Relaxed structures: P63/mmc Ti(0001) on Fm-3m Cu(111)

3 cells of Ti(0001) on 4 of Cu(111), with [01-10] along [10-1]; the film is strained by −0.5% and −0.5% in the plane and +0.4% along its normal. The learned potential PET-MAD placed the film on the substrate, for up to three pairs of terminations. DFT then relaxed up to 6 Å on each side of the interface, with the rest of the substrate held and the rest of the film rigid, and the same atoms of each slab alone.

The interface (Cu24Ti15), relaxed in r2SCAN+rVV10:
39
Lattice="5.0479 0 0 -2.5239 4.3716 0 0 0 35.84" pbc="T T F"
Cu 1.262 0.724 7.114
Cu 3.787 0.724 7.114
Cu 0.001 2.909 7.114
Cu 2.525 2.909 7.114
Cu 0 1.452 9.141
Cu 2.524 1.452 9.141
Cu -1.262 3.638 9.141
Cu 1.262 3.638 9.141
Cu 0.005 0.002 11.174
Cu 2.529 0.002 11.174
Cu -1.257 2.188 11.174
Cu 1.267 2.188 11.174
Cu 1.272 0.73 13.228
Cu 3.792 0.727 13.226
Cu 0.005 2.913 13.21
Cu 2.531 2.911 13.227
Cu 0.009 1.473 15.27
Cu 2.535 1.455 15.31
Cu -1.244 3.635 15.27
Cu 1.245 3.624 15.265
Cu 2.496 4.364 17.215
Cu -1.238 2.193 17.418
Cu 1.277 2.175 17.423
Cu -0.014 4.369 17.421
Ti 0.125 0.023 19.639
Ti 2.611 1.476 19.66
Ti 0.106 2.917 19.66
Ti 3.483 0.019 21.871
Ti 0.936 1.462 21.898
Ti -1.586 2.946 21.881
Ti 0.1 0.008 24.221
Ti 2.624 1.466 24.221
Ti 0.1 2.923 24.221
Ti 3.465 0.004 26.584
Ti 0.94 1.461 26.584
Ti -1.583 2.918 26.584
Ti 0.097 0.003 28.764
Ti 2.621 1.46 28.764
Ti 0.097 2.917 28.764

The strained slab of P63/mmc Ti(0001) alone (Ti15), relaxed in r2SCAN+rVV10:
15
Lattice="5.0479 0 0 -2.5239 4.3716 0 0 0 22.4" pbc="T T F"
Ti 0.068 0.015 6.674
Ti 2.592 1.471 6.671
Ti 0.068 2.929 6.675
Ti 3.433 0.017 8.833
Ti 0.911 1.472 8.833
Ti -1.615 2.929 8.832
Ti 0.07 0.015 11.201
Ti 2.594 1.472 11.201
Ti 0.07 2.929 11.201
Ti 3.435 0.01 13.564
Ti 0.91 1.468 13.564
Ti -1.613 2.925 13.564
Ti 0.067 0.009 15.744
Ti 2.591 1.466 15.744
Ti 0.067 2.924 15.744
